Relaxed structures from a DFT study of P substituting for Al at the metastable form of the coincidence interface of IrAl(110) with O-terminated α-quartz SiO2(0001)

They can include metastable forms and reference structures, such as a clean host or a free molecule. Learned potentials proposed many of the starting structures, and made any amorphous part.

A periodic cell (Al62Ir63O72PSi30), relaxed in r2SCAN with the first 38 atoms held:
228
Lattice="0 8.4671 0 -14.9678 0 0 -0.5957 -0.9874 24.3808" pbc="T T T"
Al -13.239 5.797 0.033
Ir -11.657 3.868 0.146
Al -4.309 5.951 0.081
Ir -5.744 3.912 0.221
Ir -14.895 3.961 0.208
Ir -8.651 4.042 0.193
Ir -2.749 4.044 0.239
Ir -8.664 8.09 0.151
Ir -14.698 8.233 0.214
Ir -11.919 8.235 0.2
Ir -2.847 8.153 0.22
Ir -5.692 8.268 0.215
Si -12.256 1.557 21.5
Si -9.775 5.786 21.554
Si -14.774 5.717 21.72
Si -7.332 1.705 21.752
Si -2.222 1.683 21.795
Si -4.748 5.97 21.777
O -13.635 0.93 21.986
O -1.036 4.882 22.315
O -11.019 5.281 22.415
O -5.954 1.797 22.627
O -8.52 5.962 22.594
O -3.39 6.124 22.657
O -8.517 1.455 22.835
O -11.308 1.643 22.833
O -3.344 1.231 22.923
O -0.981 1.627 22.895
O -5.862 5.511 22.922
O -13.757 5.891 22.994
Al -14.227 0.885 23.607
Al -2.142 5.131 23.638
Al -4.931 0.855 23.801
Al -7.631 5.021 23.814
Al -10.921 5.033 24.148
Al -10.831 0.613 24.221
Al -1.972 0.691 24.34
Al -7.91 0.736 24.374
Al -13.243 3.764 2.091
Al -10.242 3.792 2.131
Al -10.271 8.016 2.072
Al -1.269 8.021 2.15
Ir -14.772 1.713 2.205
Ir -11.748 1.673 2.181
Ir -8.775 1.664 2.151
Ir -5.773 1.689 2.219
Ir -2.782 1.679 2.198
Al -7.259 3.803 2.174
Al -4.265 3.782 2.197
Al -1.301 3.815 2.232
Ir -14.748 5.907 2.189
Ir -11.766 5.903 2.153
Ir -8.779 5.918 2.178
Ir -5.778 5.915 2.202
Ir -2.767 5.938 2.244
Al -13.282 8.043 2.215
Al -7.257 8.01 2.166
Al -4.273 8.043 2.225
Al -10.289 1.682 4.222
Al -7.27 1.685 4.245
Al -13.272 5.917 4.239
Al -10.268 5.919 4.222
Al -7.284 5.92 4.245
Al -13.258 1.69 4.253
Al -4.265 1.688 4.28
Al -1.287 1.691 4.268
Ir -14.747 3.796 4.312
Ir -11.769 3.804 4.268
Ir -8.772 3.784 4.267
Ir -5.768 3.802 4.312
Ir -2.784 3.803 4.327
Al -4.27 5.924 4.266
Al -1.268 5.927 4.286
Ir -14.765 8.045 4.311
Ir -11.765 8.017 4.275
Ir -8.78 8.039 4.268
Ir -5.774 8.028 4.309
Ir -2.766 8.036 4.33
Ir -8.789 1.691 6.337
Ir -8.78 5.902 6.33
Ir -14.757 1.675 6.401
Ir -11.763 1.673 6.351
Ir -5.765 1.676 6.38
Ir -2.776 1.692 6.405
Al -13.259 3.799 6.423
Al -10.284 3.795 6.38
Al -7.261 3.799 6.384
Al -1.264 3.799 6.433
Ir -14.753 5.925 6.389
Ir -11.771 5.914 6.352
Ir -5.763 5.918 6.382
Ir -2.775 5.91 6.399
Al -13.267 8.034 6.438
Al -10.293 8.035 6.378
Al -7.281 8.036 6.379
Al -4.243 8.04 6.426
Al -4.282 3.8 6.459
Al -1.286 8.043 6.48
Al -7.302 1.728 8.408
Ir -11.715 3.794 8.434
Al -7.294 5.903 8.432
Ir -8.778 8.046 8.386
Al -13.223 1.712 8.496
Al -10.276 1.673 8.534
Ir -14.764 3.813 8.485
Ir -8.742 3.817 8.465
Ir -2.774 3.801 8.502
Al -13.279 5.901 8.535
Al -10.255 5.941 8.46
Al -4.259 5.942 8.539
Al -1.277 5.944 8.54
Ir -14.733 8.037 8.541
Ir -11.765 8.036 8.476
Ir -5.817 8.047 8.467
Ir -2.81 8.051 8.511
Al -4.28 1.682 8.57
Al -1.308 1.679 8.588
Ir -5.814 3.813 8.55
P -7.183 -0.387 10.476
Ir -8.736 1.419 10.525
Ir -5.891 1.605 10.519
Ir -14.672 1.667 10.501
Ir -11.728 5.76 10.47
Ir -5.875 6.029 10.485
Ir -8.712 6.214 10.495
Ir -11.691 1.78 10.603
Ir -14.777 5.928 10.597
Ir -2.751 6.024 10.589
Ir -2.925 1.59 10.705
Al -10.072 3.862 10.672
Al -4.231 3.901 10.669
Ir -13.256 -0.435 10.893
Ir -7.449 3.764 10.911
Ir -1.202 3.759 10.9
Al -13.29 3.732 11.231
Al -10.655 7.889 11.244
Al -1.158 -0.363 11.314
Al -4.263 7.837 11.376
Al -10.146 1.646 12.594
Al -4.606 1.642 12.617
Al -7.244 5.735 12.552
Al -12.853 6.05 12.61
Al -1.954 5.223 12.808
Al -1.138 2.229 12.878
O -13.16 4.271 13.035
O -10.405 -0.086 13.062
O -4.847 -0.1 13.121
O -1.086 0.295 13.101
O -7.583 4.093 13.112
O -2.301 3.715 13.755
O -9.604 2.553 13.929
O -6.871 6.77 13.85
O -14.825 2.486 14.038
O -1.985 6.49 13.997
O -4.59 2.53 14.068
O -12.181 6.674 14.06
Si -5.874 -0.569 14.357
Si -13.801 3.632 14.438
Si -8.521 3.641 14.377
Si -11.177 7.851 14.439
Si -1.335 7.868 14.485
Si -3.558 3.503 14.793
O -6.711 0.714 14.87
O -9.275 4.962 14.928
O -11.969 0.653 15.03
O -14.55 4.907 15.097
O -4.31 4.882 15.148
O -2.253 0.425 15.349
O -15.038 7.461 15.444
O -12.645 3.118 15.456
O -7.514 3.125 15.531
O -10.031 7.399 15.484
O -4.965 7.385 15.587
Si -6.982 1.72 16.112
O -2.885 2.891 16.122
Si -9.514 6.011 16.132
Si -12.112 1.769 16.187
Si -14.588 6.085 16.199
Si -4.526 6.007 16.289
Si -2.257 1.476 16.579
O -10.667 1.992 16.88
O -5.617 1.955 16.949
O -13.142 6.291 16.874
O -8.135 6.267 16.93
O -8.129 1.137 17.089
O -0.776 1.732 17.129
O -10.636 5.448 17.148
O -3.148 6.267 17.064
O -13.161 1.266 17.316
O -5.638 5.539 17.361
O -0.654 5.62 17.365
O -3.244 0.937 17.734
Si -9.526 1.391 17.86
Si -12.038 5.709 17.903
Si -7.097 5.7 18.024
Si -14.532 1.435 18.148
Si -2.06 5.777 18.137
Si -4.704 1.464 18.187
O -9.955 -0.042 18.468
O -12.503 4.296 18.528
O -7.553 4.254 18.566
O -5.414 0.209 18.88
O -2.549 4.41 18.86
O -14.879 0.088 18.975
O -9.33 2.427 19.086
O -11.874 6.781 19.098
O -14.419 2.658 19.195
O -4.523 2.677 19.24
O -7.047 6.696 19.305
O -1.943 6.895 19.286
Si -10.863 -0.581 19.693
Si -8.482 3.63 19.73
Si -13.358 3.735 19.777
Si -3.556 3.757 19.939
Si -6.259 -0.556 19.999
Si -0.969 -0.53 20.026
O -11.648 0.667 20.308
O -9.445 4.749 20.351
O -14.149 4.961 20.45
O -4.517 4.861 20.635
O -7.273 0.457 20.724
O -1.94 0.606 20.655
O -12.418 3.045 20.884
O -7.536 3.071 20.925
O -9.978 7.232 20.863
O -2.676 3.044 21.102
O -5.216 7.354 21.117
O -15.189 7.196 21.234

A periodic cell (Al62Ir63O72PSi30), relaxed in r2SCAN with the first 38 atoms held:
228
Lattice="0 8.4671 0 -14.9678 0 0 -0.5957 -0.9874 24.3808" pbc="T T T"
Al -13.239 5.797 0.033
Ir -11.657 3.868 0.146
Al -4.309 5.951 0.081
Ir -5.744 3.912 0.221
Ir -14.895 3.961 0.208
Ir -8.651 4.042 0.193
Ir -2.749 4.044 0.239
Ir -8.664 8.09 0.151
Ir -14.698 8.233 0.214
Ir -11.919 8.235 0.2
Ir -2.847 8.153 0.22
Ir -5.692 8.268 0.215
Si -12.256 1.557 21.5
Si -9.775 5.786 21.554
Si -14.774 5.717 21.72
Si -7.332 1.705 21.752
Si -2.222 1.683 21.795
Si -4.748 5.97 21.777
O -13.635 0.93 21.986
O -1.036 4.882 22.315
O -11.019 5.281 22.415
O -5.954 1.797 22.627
O -8.52 5.962 22.594
O -3.39 6.124 22.657
O -8.517 1.455 22.835
O -11.308 1.643 22.833
O -3.344 1.231 22.923
O -0.981 1.627 22.895
O -5.862 5.511 22.922
O -13.757 5.891 22.994
Al -14.227 0.885 23.607
Al -2.142 5.131 23.638
Al -4.931 0.855 23.801
Al -7.631 5.021 23.814
Al -10.921 5.033 24.148
Al -10.831 0.613 24.221
Al -1.972 0.691 24.34
Al -7.91 0.736 24.374
Ir -8.771 1.666 2.15
Al -13.236 3.766 2.09
Al -10.236 3.796 2.131
Al -10.265 8.018 2.073
Al -1.266 8.022 2.145
Ir -14.764 1.715 2.2
Ir -11.739 1.675 2.18
Ir -5.77 1.691 2.217
Ir -2.779 1.681 2.198
Al -7.257 3.806 2.173
Al -4.262 3.783 2.197
Al -1.295 3.816 2.229
Ir -14.74 5.908 2.186
Ir -11.758 5.905 2.153
Ir -8.774 5.921 2.179
Ir -5.775 5.917 2.201
Ir -2.763 5.938 2.243
Al -13.272 8.045 2.211
Al -7.255 8.013 2.165
Al -4.272 8.045 2.224
Al -13.246 1.695 4.247
Al -10.274 1.686 4.223
Al -7.268 1.69 4.243
Al -13.258 5.918 4.234
Al -10.254 5.924 4.23
Al -7.279 5.927 4.244
Al -4.259 1.692 4.28
Al -1.277 1.694 4.258
Ir -14.735 3.798 4.307
Ir -11.755 3.807 4.268
Ir -8.763 3.791 4.27
Ir -5.764 3.806 4.31
Ir -2.774 3.805 4.327
Al -4.267 5.928 4.264
Al -1.254 5.928 4.276
Ir -14.751 8.047 4.299
Ir -11.753 8.021 4.274
Ir -8.77 8.044 4.273
Ir -5.772 8.035 4.308
Ir -2.759 8.038 4.324
Ir -11.747 1.679 6.345
Ir -8.773 1.698 6.347
Ir -8.756 5.915 6.343
Ir -14.742 1.677 6.391
Ir -5.768 1.689 6.375
Ir -2.755 1.681 6.404
Al -13.243 3.805 6.417
Al -10.263 3.804 6.392
Al -7.258 3.81 6.393
Al -4.267 3.804 6.435
Al -1.248 3.798 6.428
Ir -14.734 5.926 6.38
Ir -11.757 5.917 6.352
Ir -5.764 5.928 6.376
Ir -2.754 5.919 6.387
Al -13.25 8.034 6.427
Al -10.266 8.04 6.385
Al -7.277 8.045 6.403
Al -4.253 8.045 6.41
Al -1.245 8.042 6.44
Ir -11.713 3.804 8.442
Al -10.239 5.942 8.435
Ir -8.775 8.062 8.425
Al -13.203 1.714 8.467
Al -10.285 1.69 8.516
Al -7.291 1.695 8.451
Al -4.295 1.756 8.504
Ir -14.744 3.818 8.477
Ir -8.72 3.836 8.472
Ir -2.748 3.798 8.494
Ir -5.808 3.855 8.52
Al -4.249 5.89 8.459
Al -1.235 5.94 8.535
Al -7.261 5.972 8.513
Ir -14.722 8.038 8.521
Ir -11.751 8.033 8.461
Ir -2.803 8.045 8.487
Ir -5.736 8.081 8.476
Al -1.277 1.679 8.619
Al -13.271 5.908 8.56
Ir -8.811 1.629 10.501
Ir -14.574 1.678 10.495
Ir -5.851 1.717 10.508
Ir -11.682 5.79 10.472
Ir -2.719 5.989 10.535
Ir -8.765 6.081 10.503
Ir -5.733 6.102 10.508
Ir -3.024 1.484 10.644
Ir -11.72 1.753 10.6
Ir -14.783 5.875 10.643
P -4.072 7.84 10.559
Al -7.317 -0.336 10.716
Al -10.093 3.854 10.678
Al -4.24 3.875 10.701
Ir -1.239 3.608 10.879
Ir -7.319 3.818 10.882
Ir -13.18 8.004 10.868
Al -13.226 3.757 11.23
Al -10.477 7.907 11.223
Al -0.891 -0.371 11.374
Al -10.081 1.655 12.608
Al -7.232 5.763 12.555
Al -12.866 6.073 12.61
Al -4.676 1.42 12.659
Al -1.842 5.2 12.751
Al -1.088 2.263 12.934
O -13.097 4.277 13.038
O -10.372 -0.068 13.061
O -1.09 0.338 13.106
O -7.557 4.116 13.124
O -4.924 -0.108 13.384
O -2.226 3.722 13.753
O -9.583 2.574 13.945
O -4.554 2.596 13.904
O -1.938 6.485 13.916
O -6.994 6.79 13.888
O -12.169 6.705 14.046
O -14.749 2.487 14.055
Si -13.741 3.651 14.444
Si -8.5 3.667 14.386
Si -11.153 7.87 14.435
Si -5.988 -0.581 14.482
Si -1.346 7.859 14.471
Si -3.551 3.511 14.725
O -9.286 4.972 14.93
O -11.938 0.68 15.024
O -6.865 0.685 14.998
O -14.516 4.924 15.075
O -4.294 4.885 15.13
O -2.28 0.379 15.352
O -15.042 7.464 15.426
O -12.599 3.15 15.478
O -10.02 7.412 15.491
O -7.518 3.157 15.566
O -5.172 7.309 15.759
O -2.92 2.85 16.056
Si -9.503 6.021 16.136
Si -12.102 1.78 16.195
Si -7.022 1.754 16.185
Si -14.59 6.092 16.189
Si -4.58 5.938 16.329
Si -2.283 1.459 16.559
O -10.679 2 16.924
O -8.116 6.248 16.936
O -13.154 6.3 16.885
O -5.618 1.976 16.962
O -0.801 1.731 17.107
O -3.192 6.248 17.078
O -8.13 1.228 17.231
O -10.635 5.473 17.154
O -13.185 1.269 17.289
O -0.681 5.618 17.33
O -5.638 5.364 17.412
O -3.254 0.941 17.734
Si -9.563 1.403 17.932
Si -12.042 5.711 17.905
Si -7.101 5.641 18.035
Si -14.553 1.441 18.126
Si -2.077 5.77 18.126
Si -4.713 1.462 18.194
O -9.978 -0.057 18.476
O -12.508 4.292 18.519
O -7.625 4.211 18.564
O -5.423 0.203 18.88
O -2.547 4.399 18.858
O -14.894 0.096 18.963
O -11.89 6.763 19.119
O -9.424 2.409 19.192
O -14.431 2.663 19.175
O -4.523 2.661 19.264
O -7.026 6.658 19.305
O -1.941 6.889 19.274
Si -10.879 -0.595 19.705
Si -8.524 3.611 19.756
Si -13.365 3.731 19.767
Si -3.555 3.752 19.941
Si -6.265 -0.569 19.994
Si -0.974 -0.532 20.018
O -11.663 0.656 20.312
O -9.461 4.757 20.354
O -14.152 4.954 20.451
O -4.512 4.859 20.639
O -7.274 0.452 20.725
O -1.945 0.6 20.659
O -12.425 3.04 20.875
O -7.546 3.076 20.938
O -9.984 7.237 20.876
O -2.669 3.048 21.107
O -5.219 7.353 21.12
O -15.188 7.193 21.224

A periodic cell (Al62Ir63O72PSi30), relaxed in r2SCAN with the first 38 atoms held:
228
Lattice="0 8.4671 0 -14.9678 0 0 -0.5957 -0.9874 24.3808" pbc="T T T"
Al -13.239 5.797 0.033
Ir -11.657 3.868 0.146
Al -4.309 5.951 0.081
Ir -5.744 3.912 0.221
Ir -14.895 3.961 0.208
Ir -8.651 4.042 0.193
Ir -2.749 4.044 0.239
Ir -8.664 8.09 0.151
Ir -14.698 8.233 0.214
Ir -11.919 8.235 0.2
Ir -2.847 8.153 0.22
Ir -5.692 8.268 0.215
Si -12.256 1.557 21.5
Si -9.775 5.786 21.554
Si -14.774 5.717 21.72
Si -7.332 1.705 21.752
Si -2.222 1.683 21.795
Si -4.748 5.97 21.777
O -13.635 0.93 21.986
O -1.036 4.882 22.315
O -11.019 5.281 22.415
O -5.954 1.797 22.627
O -8.52 5.962 22.594
O -3.39 6.124 22.657
O -8.517 1.455 22.835
O -11.308 1.643 22.833
O -3.344 1.231 22.923
O -0.981 1.627 22.895
O -5.862 5.511 22.922
O -13.757 5.891 22.994
Al -14.227 0.885 23.607
Al -2.142 5.131 23.638
Al -4.931 0.855 23.801
Al -7.631 5.021 23.814
Al -10.921 5.033 24.148
Al -10.831 0.613 24.221
Al -1.972 0.691 24.34
Al -7.91 0.736 24.374
Al -13.243 3.764 2.089
Al -10.237 3.791 2.131
Ir -11.762 5.904 2.149
Al -10.266 8.016 2.076
Al -1.274 8.02 2.148
Ir -14.775 1.714 2.196
Ir -11.743 1.672 2.178
Ir -8.772 1.663 2.156
Ir -5.777 1.687 2.224
Ir -2.79 1.678 2.196
Al -7.257 3.801 2.179
Al -4.271 3.78 2.202
Al -1.306 3.814 2.229
Ir -14.752 5.908 2.182
Ir -8.774 5.918 2.182
Ir -5.78 5.913 2.208
Ir -2.775 5.937 2.244
Al -13.281 8.043 2.212
Al -7.258 8.01 2.172
Al -4.279 8.042 2.23
Al -13.259 1.691 4.237
Al -10.279 1.679 4.226
Al -13.274 5.916 4.224
Al -10.26 5.919 4.223
Al -7.267 1.682 4.262
Al -4.276 1.686 4.288
Al -1.292 1.69 4.255
Ir -14.754 3.796 4.301
Ir -11.764 3.804 4.258
Ir -8.768 3.782 4.276
Ir -5.771 3.799 4.327
Ir -2.79 3.802 4.326
Al -7.282 5.919 4.258
Al -4.278 5.923 4.276
Al -1.274 5.927 4.277
Ir -14.767 8.045 4.299
Ir -11.762 8.017 4.271
Ir -8.774 8.038 4.283
Ir -5.78 8.026 4.325
Ir -2.775 8.035 4.329
Ir -11.768 1.676 6.334
Ir -11.775 5.912 6.333
Ir -8.776 5.905 6.346
Ir -14.759 1.675 6.379
Ir -8.781 1.682 6.362
Ir -5.77 1.679 6.407
Ir -2.776 1.686 6.389
Al -13.266 3.799 6.389
Al -10.276 3.792 6.379
Al -7.272 3.795 6.409
Al -1.281 3.799 6.442
Ir -14.757 5.923 6.368
Ir -5.773 5.909 6.403
Ir -2.778 5.91 6.392
Al -13.272 8.033 6.423
Al -10.289 8.035 6.385
Al -7.278 8.035 6.43
Al -4.254 8.036 6.447
Al -4.272 3.797 6.478
Al -1.285 8.039 6.466
Ir -11.745 3.798 8.412
Al -10.288 5.936 8.42
Ir -8.815 8.045 8.442
Al -13.238 1.707 8.475
Al -10.314 1.678 8.493
Al -7.289 1.679 8.481
Ir -14.743 3.813 8.458
Ir -8.75 3.817 8.48
Ir -2.731 3.801 8.508
Al -13.291 5.906 8.499
Al -7.291 5.946 8.476
Al -4.224 5.931 8.544
Al -1.261 5.939 8.533
Ir -14.733 8.034 8.528
Ir -11.782 8.039 8.463
Ir -5.766 8.04 8.494
Ir -2.783 8.047 8.505
Al -4.207 1.681 8.564
Al -1.283 1.682 8.552
Ir -5.755 3.809 8.572
Ir -11.768 5.817 10.442
Ir -8.864 1.617 10.503
Ir -5.747 1.627 10.514
Ir -14.68 1.671 10.486
Ir -8.824 6.009 10.477
Ir -5.844 5.987 10.512
Al -7.36 -0.373 10.645
Ir -11.744 1.748 10.585
Al -10.281 3.849 10.644
Ir -14.745 5.933 10.595
Ir -2.698 6.037 10.573
Ir -2.773 1.56 10.704
Ir -13.254 -0.417 10.884
Ir -7.52 3.766 10.949
P -5.211 3.833 10.92
Ir -1.154 3.793 10.868
Al -13.269 3.732 11.214
Al -10.496 7.885 11.194
Al -1.194 -0.376 11.31
Al -4.351 7.858 11.284
Al -7.362 5.846 12.54
Al -10.137 1.649 12.601
Al -4.429 1.601 12.63
Al -12.856 6.053 12.601
Al -1.143 2.22 12.847
Al -1.939 5.216 12.799
O -10.393 -0.084 13.046
O -13.148 4.272 13.023
O -4.795 -0.113 13.125
O -1.049 0.272 13.096
O -7.594 4.18 13.118
O -2.292 3.719 13.74
O -6.914 6.864 13.825
O -9.589 2.574 13.923
O -14.825 2.49 14.003
O -1.98 6.481 13.992
O -12.175 6.679 14.045
O -4.547 2.502 14.068
Si -5.855 -0.534 14.345
Si -13.802 3.63 14.419
Si -8.519 3.672 14.376
Si -11.173 7.857 14.421
Si -1.327 7.86 14.477
Si -3.539 3.505 14.787
O -6.673 0.756 14.869
O -9.286 4.981 14.934
O -11.964 0.664 15.004
O -14.549 4.906 15.081
O -4.312 4.872 15.143
O -2.249 0.428 15.332
O -12.654 3.116 15.447
O -15.04 7.455 15.449
O -7.501 3.155 15.521
O -10.035 7.413 15.48
O -4.981 7.373 15.58
Si -6.971 1.75 16.108
O -2.858 2.902 16.117
Si -9.517 6.031 16.138
Si -12.113 1.768 16.174
Si -14.591 6.075 16.194
Si -4.53 5.999 16.281
Si -2.251 1.475 16.566
O -10.67 1.993 16.868
O -13.145 6.281 16.87
O -8.133 6.281 16.93
O -5.618 1.986 16.963
O -8.129 1.158 17.07
O -0.77 1.717 17.124
O -3.152 6.263 17.057
O -10.633 5.465 17.155
O -13.156 1.256 17.305
O -5.639 5.532 17.356
O -0.657 5.605 17.357
O -3.247 0.941 17.716
Si -9.524 1.397 17.849
Si -12.039 5.716 17.906
Si -7.096 5.704 18.021
Si -14.524 1.43 18.142
Si -2.062 5.777 18.129
Si -4.7 1.47 18.186
O -9.949 -0.035 18.462
O -12.492 4.302 18.535
O -7.558 4.259 18.562
O -5.412 0.212 18.874
O -2.549 4.414 18.863
O -14.868 0.089 18.981
O -9.332 2.432 19.077
O -11.88 6.796 19.093
O -14.41 2.66 19.182
O -4.512 2.67 19.252
O -7.041 6.698 19.303
O -1.937 6.903 19.271
Si -10.859 -0.575 19.688
Si -8.484 3.631 19.726
Si -13.356 3.736 19.776
Si -3.552 3.759 19.943
Si -6.254 -0.553 19.996
Si -0.966 -0.528 20.023
O -11.641 0.673 20.308
O -9.447 4.747 20.352
O -14.151 4.96 20.449
O -4.518 4.859 20.637
O -7.269 0.457 20.724
O -1.939 0.608 20.652
O -12.422 3.046 20.887
O -7.538 3.069 20.921
O -9.978 7.23 20.857
O -2.67 3.049 21.107
O -5.211 7.355 21.114
O -15.193 7.194 21.233

A periodic cell (Al62Ir63O72PSi30), relaxed in r2SCAN with the first 38 atoms held:
228
Lattice="0 8.4671 0 -14.9678 0 0 -0.5957 -0.9874 24.3808" pbc="T T T"
Al -13.239 5.797 0.033
Ir -11.657 3.868 0.146
Al -4.309 5.951 0.081
Ir -5.744 3.912 0.221
Ir -14.895 3.961 0.208
Ir -8.651 4.042 0.193
Ir -2.749 4.044 0.239
Ir -8.664 8.09 0.151
Ir -14.698 8.233 0.214
Ir -11.919 8.235 0.2
Ir -2.847 8.153 0.22
Ir -5.692 8.268 0.215
Si -12.256 1.557 21.5
Si -9.775 5.786 21.554
Si -14.774 5.717 21.72
Si -7.332 1.705 21.752
Si -2.222 1.683 21.795
Si -4.748 5.97 21.777
O -13.635 0.93 21.986
O -1.036 4.882 22.315
O -11.019 5.281 22.415
O -5.954 1.797 22.627
O -8.52 5.962 22.594
O -3.39 6.124 22.657
O -8.517 1.455 22.835
O -11.308 1.643 22.833
O -3.344 1.231 22.923
O -0.981 1.627 22.895
O -5.862 5.511 22.922
O -13.757 5.891 22.994
Al -14.227 0.885 23.607
Al -2.142 5.131 23.638
Al -4.931 0.855 23.801
Al -7.631 5.021 23.814
Al -10.921 5.033 24.148
Al -10.831 0.613 24.221
Al -1.972 0.691 24.34
Al -7.91 0.736 24.374
Al -13.24 3.756 2.091
Al -10.239 3.784 2.133
Al -10.267 8.009 2.076
Ir -14.769 1.705 2.204
Ir -11.742 1.665 2.185
Ir -8.773 1.657 2.155
Ir -5.773 1.68 2.219
Ir -2.781 1.671 2.199
Al -7.259 3.794 2.175
Al -4.266 3.772 2.197
Al -1.298 3.806 2.231
Ir -14.744 5.9 2.192
Ir -11.764 5.895 2.159
Ir -8.78 5.912 2.18
Ir -5.777 5.908 2.2
Ir -2.765 5.929 2.247
Al -13.278 8.034 2.216
Al -7.257 8.003 2.168
Al -4.273 8.035 2.228
Al -1.269 8.012 2.151
Al -13.251 1.678 4.25
Al -10.276 1.67 4.233
Al -13.27 5.906 4.245
Al -10.262 5.909 4.232
Al -7.286 5.91 4.238
Al -7.265 1.671 4.256
Al -4.269 1.673 4.283
Al -1.284 1.676 4.265
Ir -14.743 3.783 4.312
Ir -11.761 3.792 4.272
Ir -8.77 3.772 4.273
Ir -5.769 3.789 4.307
Ir -2.781 3.787 4.323
Al -4.27 5.912 4.268
Al -1.262 5.914 4.29
Ir -14.761 8.03 4.314
Ir -11.761 8.006 4.28
Ir -8.774 8.029 4.277
Ir -5.773 8.016 4.311
Ir -2.763 8.022 4.335
Ir -8.764 5.89 6.336
Ir -14.744 1.653 6.39
Ir -11.758 1.661 6.357
Ir -8.775 1.672 6.358
Ir -5.759 1.664 6.386
Ir -2.768 1.673 6.401
Al -13.242 3.792 6.409
Al -10.271 3.78 6.398
Al -7.263 3.776 6.389
Al -4.278 3.774 6.443
Al -1.261 3.78 6.424
Ir -14.751 5.907 6.405
Ir -11.769 5.903 6.36
Ir -5.777 5.898 6.365
Ir -2.77 5.882 6.399
Al -13.266 8.013 6.437
Al -10.272 8.022 6.383
Al -7.273 8.028 6.412
Al -4.249 8.024 6.431
Al -1.28 8.02 6.484
Al -10.246 5.906 8.412
Al -4.316 5.898 8.449
Ir -8.789 8.035 8.424
Al -13.216 1.684 8.504
Al -10.295 1.67 8.519
Al -7.263 1.662 8.486
Ir -14.734 3.781 8.454
Ir -11.733 3.793 8.459
Ir -8.724 3.794 8.474
Ir -5.811 3.786 8.508
Ir -2.754 3.757 8.512
Al -7.283 5.93 8.481
Ir -14.73 8.032 8.548
Ir -11.764 8.004 8.464
Ir -5.761 8.04 8.463
Ir -2.803 8.015 8.507
Al -4.213 1.647 8.604
Al -1.303 1.653 8.577
Al -13.331 5.89 8.615
Al -1.271 5.923 8.596
Ir -8.814 1.58 10.509
Ir -5.718 1.656 10.547
Ir -14.698 1.758 10.513
Ir -11.695 5.823 10.457
Ir -8.799 6.045 10.487
Ir -5.831 5.96 10.492
Ir -2.983 5.965 10.517
Al -7.276 -0.387 10.635
Ir -11.725 1.799 10.621
Al -4.3 3.818 10.645
Al -10.1 3.846 10.669
Ir -13.106 -0.384 10.845
Ir -1.165 4.022 10.786
Ir -2.624 1.417 10.877
Ir -7.336 3.781 10.891
Ir -15.139 6.361 10.899
Al -13.263 3.798 11.162
Al -10.421 7.916 11.224
Al -4.412 7.865 11.364
P -0.721 0.006 11.594
Al -7.268 5.807 12.524
Al -10.035 1.664 12.616
Al -12.929 6.119 12.564
Al -4.469 1.627 12.67
Al -2.013 5.532 12.736
Al -1.323 2.714 12.79
O -13.206 4.328 12.98
O -10.375 -0.052 13.066
O -7.568 4.161 13.109
O -4.818 -0.083 13.181
O -0.588 0.117 13.21
O -2.399 4.001 13.664
O -6.893 6.847 13.832
O -14.996 2.648 13.956
O -9.576 2.597 13.959
O -12.216 6.726 14.005
O -2.152 6.677 14.03
O -4.533 2.583 14.078
Si -5.892 -0.511 14.38
Si -13.876 3.7 14.378
Si -8.501 3.708 14.373
Si -11.198 7.881 14.412
Si -1.301 -0.551 14.545
Si -3.585 3.658 14.762
O -6.726 0.789 14.857
O -9.28 5.02 14.909
O -11.997 0.686 14.989
O -14.57 4.993 15.067
O -4.418 4.971 15.143
O -2.174 0.657 15.189
O -12.751 3.114 15.395
O -7.501 3.207 15.541
O -10.085 7.423 15.492
O -15.155 7.468 15.638
O -5.031 7.461 15.658
Si -12.168 1.793 16.148
Si -7.016 1.78 16.106
O -2.813 3.074 16.055
Si -9.532 6.044 16.13
Si -14.621 6.066 16.269
Si -4.563 6.072 16.317
Si -2.242 1.627 16.492
O -10.735 2.029 16.865
O -13.161 6.274 16.904
O -8.151 6.294 16.931
O -8.194 1.183 17.036
O -5.673 1.998 16.979
O -3.144 6.275 17.043
O -0.791 1.825 17.131
O -10.643 5.452 17.143
O -13.205 1.27 17.279
O -0.664 5.525 17.418
O -5.643 5.579 17.407
O -3.266 1.022 17.583
Si -9.579 1.423 17.831
Si -12.036 5.703 17.917
Si -7.12 5.725 18.034
Si -14.557 1.454 18.137
Si -2.087 5.759 18.142
Si -4.711 1.468 18.156
O -9.984 -0.016 18.447
O -12.493 4.286 18.536
O -7.569 4.273 18.568
O -5.361 0.173 18.846
O -14.923 0.096 18.938
O -2.604 4.404 18.858
O -9.357 2.449 19.062
O -11.869 6.777 19.107
O -14.409 2.647 19.212
O -4.524 2.634 19.262
O -7.074 6.724 19.312
O -1.966 6.892 19.278
Si -10.859 -0.576 19.689
Si -8.498 3.633 19.724
Si -13.352 3.731 19.786
Si -6.237 -0.547 19.981
Si -0.985 -0.533 20.012
Si -3.582 3.74 19.952
O -11.65 0.666 20.309
O -9.459 4.75 20.349
O -14.144 4.956 20.454
O -7.239 0.481 20.7
O -1.95 0.605 20.652
O -4.542 4.84 20.65
O -12.409 3.048 20.893
O -7.557 3.068 20.921
O -9.968 7.234 20.854
O -2.675 3.047 21.106
O -5.204 7.351 21.103
O -15.189 7.191 21.21
